Relaxed point defects in Zn4SeS3 (R3m)

Each is one defect in a periodic cell, named by the atoms that it adds and removes. Nearby atoms may have rearranged, and its site needn't be the most stable one. Unless it was free, the lattice is the bulk crystal's, which may come from another functional.

One interstitial Zn atom (S21Se7Zn29, charge +2), loosely relaxed in r2SCAN:
57
Lattice="-9.6473 3.3419 0 -1.9295 10.0258 0 -1.9295 -1.114 -12.6125" pbc="T T T"
Zn -7.721 2.057 -12.56
Zn -3.873 2.21 -12.602
Zn -9.751 5.52 -12.558
Zn -5.73 5.507 -12.561
Zn -11.743 8.983 -12.558
Zn -7.729 8.996 -12.557
Zn -11.452 2.297 -12.549
S -7.741 2.231 -10.296
S -3.883 2.22 -10.308
S -9.673 5.562 -10.285
S -5.813 5.562 -10.283
S -11.597 8.908 -10.292
S -7.746 8.905 -10.281
S -3.891 8.9 -10.284
Zn -11.606 6.67 -9.551
Zn -3.887 0.009 -9.545
Zn -9.674 3.333 -9.543
Zn -5.794 3.33 -9.544
Zn -7.741 6.675 -9.548
Zn -3.877 6.67 -9.535
Zn -9.668 10.03 -9.539
S -9.673 3.325 -7.225
S -5.806 3.335 -7.224
S -1.953 3.329 -7.231
S -7.745 6.671 -7.217
S -3.879 6.673 -7.208
S -9.674 10.013 -7.223
S -5.816 10.032 -7.212
Zn -5.809 7.798 -6.637
Zn -5.825 1.115 -6.503
Zn -1.936 1.106 -6.5
Zn -7.736 4.429 -6.516
Zn -3.873 4.435 -6.499
Zn -9.675 7.789 -6.502
Zn -11.591 11.133 -6.497
S -1.947 1.127 -4.157
S -7.768 4.433 -4.17
S -3.861 4.428 -4.158
S -9.698 7.769 -4.16
S -11.572 11.11 -4.154
S -7.738 11.159 -4.158
S -5.81 7.79 -4.119
Zn -5.812 5.421 -3.5
Zn -7.864 8.968 -3.5
Zn -3.75 8.969 -3.486
Zn -7.737 2.222 -3.441
Zn -3.872 2.209 -3.421
Zn -9.659 5.558 -3.414
Zn -1.953 5.556 -3.42
Zn -5.806 7.796 -1.787
Se -3.866 2.234 -0.969
Se -1.939 5.535 -0.966
Se -9.694 5.553 -0.96
Se -9.665 12.248 -0.972
Se -5.82 5.521 -0.942
Se -7.778 8.927 -0.941
Se -3.837 8.919 -0.931

One interstitial Zn atom (S21Se7Zn29), loosely relaxed in r2SCAN:
57
Lattice="-9.6473 3.3419 0 -1.9295 10.0258 0 -1.9295 -1.114 -12.6125" pbc="T T T"
Zn -7.72 2.178 -12.592
Zn -3.882 2.267 -12.609
Zn -5.749 5.587 -12.576
Zn -11.597 8.927 -12.592
Zn -7.666 8.918 -12.581
Zn -3.859 8.858 -12.591
Zn -9.634 5.567 -12.407
S -7.724 2.22 -10.28
S -3.872 2.245 -10.297
S -5.786 5.579 -10.262
S -11.581 8.919 -10.278
S -7.707 8.913 -10.268
S -3.868 8.891 -10.277
S -9.653 5.57 -10.159
Zn -3.851 0.021 -9.555
Zn -9.658 3.296 -9.531
Zn -5.791 3.343 -9.544
Zn -11.615 6.703 -9.521
Zn -7.689 6.701 -9.489
Zn -3.855 6.673 -9.516
Zn -9.641 10.024 -9.545
S -9.68 3.314 -7.219
S -5.78 3.332 -7.222
S -1.958 3.335 -7.207
S -7.716 6.686 -7.171
S -3.845 6.662 -7.204
S -9.637 10.039 -7.223
S -5.782 10.051 -7.236
Zn -5.776 1.112 -6.467
Zn -1.927 1.11 -6.456
Zn -7.733 4.411 -6.523
Zn -9.675 7.811 -6.507
Zn -5.753 7.826 -6.52
Zn -11.571 11.124 -6.455
Zn -3.869 4.446 -6.444
S -7.74 4.278 -4.232
S -9.781 7.888 -4.209
S -5.64 7.908 -4.23
S -1.908 1.184 -4.118
S -3.938 4.444 -4.108
S -11.577 11.132 -4.129
S -7.68 11.098 -4.129
Zn -9.606 5.603 -3.469
Zn -5.844 5.604 -3.478
Zn -7.706 8.88 -3.469
Zn -3.862 2.222 -3.357
Zn -2.028 5.591 -3.399
Zn -3.783 8.993 -3.408
Zn -9.622 12.155 -3.398
Zn -7.711 6.683 -2.329
Se -3.853 2.22 -0.914
Se -1.929 5.586 -0.942
Se -3.855 8.903 -0.941
Se -9.649 12.244 -0.935
Se -9.686 5.541 -0.825
Se -5.742 5.545 -0.813
Se -7.709 8.953 -0.832

One interstitial Zn atom (S21Se7Zn29, charge +1, atomic moments summing to 0.7 μB), relaxed in r2SCAN:
57
Lattice="-9.6473 3.3419 0 -1.9295 10.0258 0 -1.9295 -1.114 -12.6125" pbc="T T T"
Zn -7.727 2.175 -12.599
Zn -3.887 2.268 -12.604
Zn -5.757 5.601 -12.595
Zn -11.607 8.916 -12.589
Zn -7.673 8.918 -12.588
Zn -13.484 12.216 -12.599
Zn -9.634 5.569 -12.354
S -7.724 2.231 -10.293
S -3.865 2.235 -10.299
S -5.793 5.573 -10.288
S -11.58 8.914 -10.285
S -7.718 8.913 -10.282
S -3.867 8.903 -10.291
S -9.655 5.569 -10.132
Zn -3.855 0.01 -9.552
Zn -9.656 3.29 -9.51
Zn -5.788 3.343 -9.55
Zn -11.621 6.705 -9.509
Zn -7.682 6.705 -9.502
Zn -3.862 6.678 -9.537
Zn -9.647 10.03 -9.548
S -9.654 3.322 -7.193
S -5.786 3.349 -7.223
S -1.943 3.335 -7.191
S -7.707 6.692 -7.183
S -3.858 6.678 -7.211
S -9.645 10.024 -7.22
S -5.797 10.043 -7.224
Zn -5.793 1.128 -6.493
Zn -1.93 1.1 -6.482
Zn -7.716 4.445 -6.506
Zn -3.862 4.454 -6.476
Zn -9.653 7.798 -6.5
Zn -5.768 7.822 -6.5
Zn -11.573 11.121 -6.467
S -7.722 4.39 -4.166
S -9.698 7.827 -4.159
S -5.731 7.844 -4.162
S -1.953 1.11 -4.136
S -3.857 4.432 -4.134
S -11.573 11.125 -4.132
S -7.705 11.164 -4.146
Zn -9.698 5.538 -3.472
Zn -5.737 5.548 -3.475
Zn -7.717 8.981 -3.476
Zn -3.856 2.219 -3.356
Zn -1.96 5.583 -3.38
Zn -3.808 8.923 -3.385
Zn -9.651 12.209 -3.386
Zn -7.715 6.684 -2.283
Se -3.858 2.22 -0.916
Se -9.662 5.568 -0.877
Se -5.777 5.559 -0.876
Se -1.937 5.583 -0.936
Se -7.717 8.922 -0.884
Se -3.849 8.921 -0.935
Se -9.647 12.235 -0.939
